Crystal record: NaMgHCl2 (P2/m)

The formula and the starting structure were drawn at random, so another structure may well be more stable.

Method
PBEsol: plane-wave DFT (VASP), gave the structure
HSE06@PBE: hybrid DFT (GPAW), at the PBEsol geometry
SevenNet-0+D3(BJ): machine-learned potential, relaxed for itself
r2SCAN: meta-GGA DFT (VASP), at the PBEsol geometry

Computing times, on virtual CPUs of a shared server
Method | k-points | One run
PBEsol (VASP) | 8×8×4 | not given
r2SCAN (VASP) | 8×8×4 | not given
HSE06@PBE (GPAW) | 4×4×2 | 47 s on 2 CPUs
SevenNet-0+D3(BJ) | n/a | under 1 s on 1 CPU
One run is the wall time to compute the 5-atom cell from scratch, at fixed geometry with those k-points, plus any analysis of its bands, orbitals and charges, which differs between methods.

A machine-learned potential finds that this structure, once disturbed, distorts and gains at least 33 meV per atom. The relaxed crystal lies within 0.1 Å of the higher symmetry Pmmm. In a test of crystals so near a higher symmetry, about one in twenty had stopped over 1 meV per atom short of its minimum. In PBEsol, the valence edge lies off the points of symmetry and was only roughly located, which at times puts the hole mass 10% or more off.

Structure
The crystal is monoclinic (P2/m). Its primitive cell in extended XYZ format, in Å:
5
Lattice="3.6364 0 0.1265 0 3.5519 0 -0.309 0 6.9368" pbc="T T T"
H 0 1.776 0
Na -0.154 1.776 3.468
Mg 1.818 1.776 0.063
Cl 1.753 0 1.914
Cl 1.575 0 5.149

Mg has 4 Cl at 2.57 and 2 H at 1.82 Å.

Properties
Property | Method and value
Band gap (eV) | PBEsol gives 4.03, HSE06@PBE gives 5.40, r2SCAN gives 4.97
Formation energy (eV/atom) | PBEsol gives −1.297, SevenNet-0+D3(BJ) gives −1.414
Volume per atom (Å³) | PBEsol gives 17.95, SevenNet-0+D3(BJ) gives 17.41
Harmonic-mean electron mass (m_e) | PBEsol gives 0.442
Harmonic-mean hole mass (m_e) | PBEsol gives 1.75
Highest TO phonon at Γ (cm⁻¹) | PBEsol gives 1662, SevenNet-0+D3(BJ) gives 1958

In PBEsol the gap is indirect; the valence edge is mainly Cl p and H s; the conduction edge is mainly Na s and Cl s.

Stability
At 0 K, PBEsol finds no imaginary vibration at the zone centre, though SevenNet-0+D3(BJ) finds it unstable against strain.